Relaxed structures from a DFT study of a free-standing (100) film of 6 cation layers cut from antipolar orthorhombic (Pbca) ZrO2; indexed on a 10.1 × 5.3 × 5.1 Å cell, with 1 HCl taken up on each face per 27 Å² cell

They can include metastable forms, forms that only their symmetry keeps from distorting, and reference structures, such as a clean host or a free molecule. Many lattices were held, and may come from another functional. Learned potentials proposed many of the starting structures, and made any amorphous part.

A film (2 Cl, 2 H, 24 O and 12 Zr atoms), relaxed in r2SCAN+rVV10:
40
Lattice="5.0853 0 0 0 5.2627 0 0 0 30.2" pbc="T T F"
Cl 2.767 1.04 6.982
H 4.143 4.81 7.176
O 4.714 4.278 7.769
O 2.132 3.543 7.948
Zr 3.689 2.821 8.885
Zr 1.32 5.008 8.905
O 5.059 1.358 9.739
O 2.514 1.212 9.911
O 0.018 3.905 10.249
O 2.576 3.945 10.357
Zr 3.846 0.179 11.244
Zr 1.252 2.425 11.21
O 0.639 0.657 12.168
O 3.196 1.964 12.194
O 0.649 3.29 12.973
O 3.199 4.608 13.003
Zr 3.823 2.805 13.939
Zr 1.285 5.073 13.938
O 5.073 1.251 14.868
O 2.522 1.37 14.878
O 2.543 3.883 15.333
O 0.01 4.001 15.323
Zr 3.793 0.173 16.262
Zr 1.245 2.441 16.263
O 1.882 0.659 17.229
O 4.417 1.977 17.198
O 1.891 3.289 18.033
O 4.42 4.596 18.007
Zr 3.77 2.811 18.957
Zr 1.278 5.056 18.991
O 5.04 1.314 19.844
O 2.512 1.275 19.952
O 0.017 3.844 20.291
O 2.557 3.99 20.462
Zr 3.926 0.19 21.317
Zr 1.211 2.377 21.295
O 0.399 0.912 22.253
O 2.901 1.647 22.434
H 3.474 2.18 23.025
Cl 4.846 3.672 23.218

A film (2 Cl, 2 H, 24 O and 12 Zr atoms), relaxed in r2SCAN+rVV10:
40
Lattice="5.0853 0 0 0 5.2627 0 0 0 30.5" pbc="T T F"
Cl 0.239 1.57 6.986
H 1.606 3.064 7.178
O 2.179 3.598 7.767
O 4.682 4.33 7.946
Zr 3.868 2.869 8.907
Zr 1.152 5.054 8.885
O 2.522 1.254 9.741
O 5.061 1.401 9.911
O 2.566 3.969 10.251
O 0.038 3.932 10.357
Zr 3.8 0.189 11.211
Zr 1.308 2.434 11.246
O 0.657 0.649 12.193
O 3.185 1.955 12.174
O 0.659 3.269 13.004
O 3.195 4.586 12.976
Zr 3.83 2.807 13.945
Zr 1.286 5.074 13.937
O 5.073 1.247 14.876
O 2.53 1.365 14.874
O 2.552 3.88 15.334
O 0.006 4.001 15.33
Zr 3.798 0.182 16.271
Zr 1.247 2.446 16.261
O 1.891 0.653 17.226
O 4.402 1.982 17.194
O 1.87 3.275 18.028
O 4.445 4.59 18.031
Zr 3.785 2.844 18.975
Zr 1.266 5.077 18.978
O 5.071 1.36 19.805
O 2.53 1.295 19.941
O 2.556 4.053 20.332
O 5.081 3.892 20.465
Zr 1.263 2.382 21.205
Zr 3.88 0.233 21.388
O 3.063 1.974 22.219
O 0.448 0.97 22.265
H 3.29 2.346 23.083
Cl 3.109 4.504 23.514

A film (2 Cl, 2 H, 24 O and 12 Zr atoms), relaxed in r2SCAN+rVV10:
40
Lattice="5.0853 0 0 0 5.2627 0 0 0 30.2" pbc="T T F"
Cl 0.206 1.592 6.982
H 1.584 3.082 7.175
O 2.156 3.613 7.767
O 4.659 4.352 7.949
Zr 3.849 2.884 8.904
Zr 1.132 5.072 8.885
O 2.503 1.271 9.738
O 5.043 1.417 9.91
O 2.548 3.987 10.249
O 0.021 3.946 10.355
Zr 3.783 0.205 11.21
Zr 1.291 2.45 11.242
O 0.642 0.664 12.191
O 3.171 1.971 12.17
O 0.646 3.283 13
O 3.182 4.601 12.976
Zr 3.818 2.818 13.942
Zr 1.272 5.086 13.935
O 5.062 1.261 14.878
O 2.516 1.38 14.87
O 2.541 3.89 15.332
O 5.081 4.009 15.325
Zr 3.784 0.184 16.268
Zr 1.238 2.452 16.261
O 1.874 0.67 17.227
O 4.41 1.987 17.204
O 1.883 3.3 18.032
O 4.412 4.606 18.011
Zr 3.76 2.821 18.961
Zr 1.269 5.066 18.992
O 5.03 1.323 19.848
O 2.501 1.285 19.954
O 0.008 3.854 20.293
O 2.547 4.001 20.464
Zr 3.916 0.2 21.32
Zr 1.2 2.387 21.298
O 0.385 0.927 22.26
O 2.888 1.656 22.437
H 3.461 2.189 23.027
Cl 4.828 3.685 23.218
